Relaxed structures: Ge/GaAs0.375Sb0.625 on In0.3125Al0.25Ga0.4375As(110)

Each layer is strained to the substrate's lattice, and an alloy is one quasirandom cell.

Bulk Ge, strained in its (110) plane (Ge), relaxed in r2SCAN+rVV10:
{"group": "Imma", "cell": {"a": 3.96, "b": 4.095, "c": 5.791}, "sites": [["Ge", "4e", 0, 0.25, 0.1232]]}

Bulk GaAs0.375Sb0.625, strained in its (110) plane (GaAs0.375Sb0.625), relaxed in r2SCAN+rVV10:
{"group": "Pm", "cell": {"a": 8.533, "b": 8.19, "c": 11.582, "beta": 90.0}, "sites": [["As", "1a", 0.3773, 0, 0.6318], ["As", "1a", 0.3802, 0, 0.1207], ["As", "1a", 0.8716, 0, 0.632], ["As", "1b", 0.3793, 0.5, 0.631], ["As", "2c", 0.6201, 0.2467, 0.8708], ["Ga", "1a", 0.1248, 0, 0.7366], ["Ga", "1a", 0.14, 0, 0.2389], ["Ga", "1a", 0.6121, 0, 0.2432], ["Ga", "1a", 0.6235, 0, 0.7488], ["Ga", "1b", 0.125, 0.5, 0.2481], ["Ga", "1b", 0.1392, 0.5, 0.7445], ["Ga", "1b", 0.6137, 0.5, 0.7554], ["Ga", "1b", 0.6254, 0.5, 0.2537], ["Ga", "2c", 0.3765, 0.2492, 0.5143], ["Ga", "2c", 0.3866, 0.2379, 0.9956], ["Ga", "2c", 0.861, 0.2493, 0.9868], ["Ga", "2c", 0.8739, 0.2358, 0.5053], ["Sb", "1a", 0.8719, 0, 0.1227], ["Sb", "1b", 0.3795, 0.5, 0.1227], ["Sb", "1b", 0.8706, 0.5, 0.1219], ["Sb", "1b", 0.8736, 0.5, 0.6305], ["Sb", "2c", 0.1275, 0.2463, 0.8738], ["Sb", "2c", 0.1291, 0.2456, 0.3804], ["Sb", "2c", 0.6213, 0.2451, 0.3818]]}

A superlattice of the two layers (12 As, 32 Ga, 64 Ge and 20 Sb atoms), relaxed in r2SCAN:
128
Lattice="8.1897 0 0 0 11.582 0 0 0 32.9071" pbc="T T T"
Ge 2.047 10.153 0.944
Ge 2.047 4.392 0.975
Ge 6.142 4.386 0.95
Ge 6.142 10.148 0.984
Ge 0.004 5.775 1.098
Ge 4.091 5.775 1.098
Ge 0.001 11.543 1.068
Ge 4.094 11.543 1.068
Ge 6.142 2.933 2.944
Ge 4.098 1.511 2.98
Ge 8.187 1.511 2.98
Ge 2.047 2.923 2.954
Ge 4.097 7.315 3.002
Ge 8.187 7.315 3.002
Ge 2.047 8.722 2.954
Ge 6.142 8.73 2.989
Ge 2.047 4.391 4.946
Ge 6.142 4.394 4.938
Ge 2.047 10.192 4.94
Ge 0 0.036 4.959
Ge 4.095 0.036 4.959
Ge 0.001 5.82 4.958
Ge 4.094 5.82 4.958
Ge 6.142 10.193 4.966
Ge 0.001 1.505 6.941
Ge 4.093 1.505 6.941
Ge 2.047 2.932 6.94
Ge 6.142 2.929 6.926
Ge 0.001 7.289 6.937
Ge 4.093 7.289 6.937
Ge 2.047 8.72 6.926
Ge 6.142 8.718 6.941
Ge 0 0.037 8.925
Ge 4.095 0.037 8.925
Ge 2.047 4.391 8.934
Ge 6.142 4.394 8.91
Ge 0.001 5.821 8.916
Ge 4.094 5.821 8.916
Ge 2.047 10.192 8.909
Ge 6.142 10.194 8.917
Ge 4.098 1.493 10.92
Ge 8.186 1.493 10.92
Ge 2.047 2.918 10.926
Ge 6.142 2.927 10.896
Ge 4.097 7.3 10.884
Ge 8.188 7.3 10.884
Ge 2.047 8.72 10.887
Ge 6.142 8.727 10.895
Ge 0.004 0.026 12.911
Ge 4.09 0.026 12.911
Ge 2.047 4.426 12.888
Ge 6.142 4.422 12.858
Ge 0.001 5.838 12.859
Ge 4.094 5.838 12.859
Ge 2.047 10.194 12.868
Ge 6.142 10.182 12.889
Ge 6.142 2.853 14.749
Ge 2.047 2.91 14.838
Ge 6.142 8.626 14.804
Ge 2.047 8.661 14.789
Ge 0.009 1.498 14.892
Ge 4.085 1.498 14.892
Ge 0.021 7.238 14.872
Ge 4.074 7.238 14.872
Ga 0.111 5.745 16.802
Ga 3.984 5.745 16.802
Ga 0.001 0.186 16.946
Ga 4.094 0.186 16.946
As 2.047 4.24 16.934
Sb 6.142 4.265 16.961
Sb 2.047 10.165 16.976
Sb 6.142 10.159 16.952
Sb 0.046 7.096 19.035
Sb 4.049 7.096 19.035
Ga 6.142 8.584 19.021
As 0.031 1.44 19.073
As 4.064 1.44 19.073
Ga 2.047 2.869 19.059
Ga 6.142 2.774 19.156
Ga 2.047 8.716 19.16
Ga 0.099 0 21.068
Ga 3.996 0 21.068
As 6.142 4.233 21.141
Ga 0.006 5.587 21.148
Ga 4.089 5.587 21.148
As 2.047 10.133 21.138
Sb 6.142 10.107 21.12
As 2.047 4.227 21.151
Ga 6.142 2.919 23.19
Ga 2.047 8.77 23.187
Sb 0.028 1.415 23.275
Sb 4.067 1.415 23.275
Ga 2.047 3.001 23.297
Sb 0.036 7.132 23.266
Sb 4.059 7.132 23.266
Ga 6.142 8.665 23.298
As 2.047 4.221 25.448
Ga 0.117 5.686 25.444
Ga 3.978 5.686 25.444
Ga 0.006 0.102 25.544
Ga 4.089 0.101 25.544
Sb 6.142 4.238 25.455
Sb 2.047 10.111 25.471
Sb 6.142 10.118 25.472
As 0.03 1.452 27.593
As 4.065 1.452 27.593
Ga 2.047 2.868 27.553
Sb 0.043 7.11 27.612
Sb 4.052 7.11 27.612
Ga 6.142 8.592 27.566
Ga 6.142 2.779 27.662
Ga 2.047 8.724 27.693
Ga 0.093 0.008 29.582
Ga 4.002 0.008 29.582
As 2.047 4.199 29.658
As 6.142 4.198 29.685
Ga 0.002 5.562 29.701
Ga 4.093 5.562 29.701
As 2.047 10.142 29.672
Sb 6.142 10.115 29.657
Sb 0.017 1.44 31.789
Sb 4.078 1.44 31.789
Ga 2.047 3.048 31.841
Ga 6.142 3.013 31.831
Sb 0.018 7.182 31.78
Sb 4.077 7.182 31.78
Ga 2.047 8.839 31.781
Ga 6.142 8.754 31.893
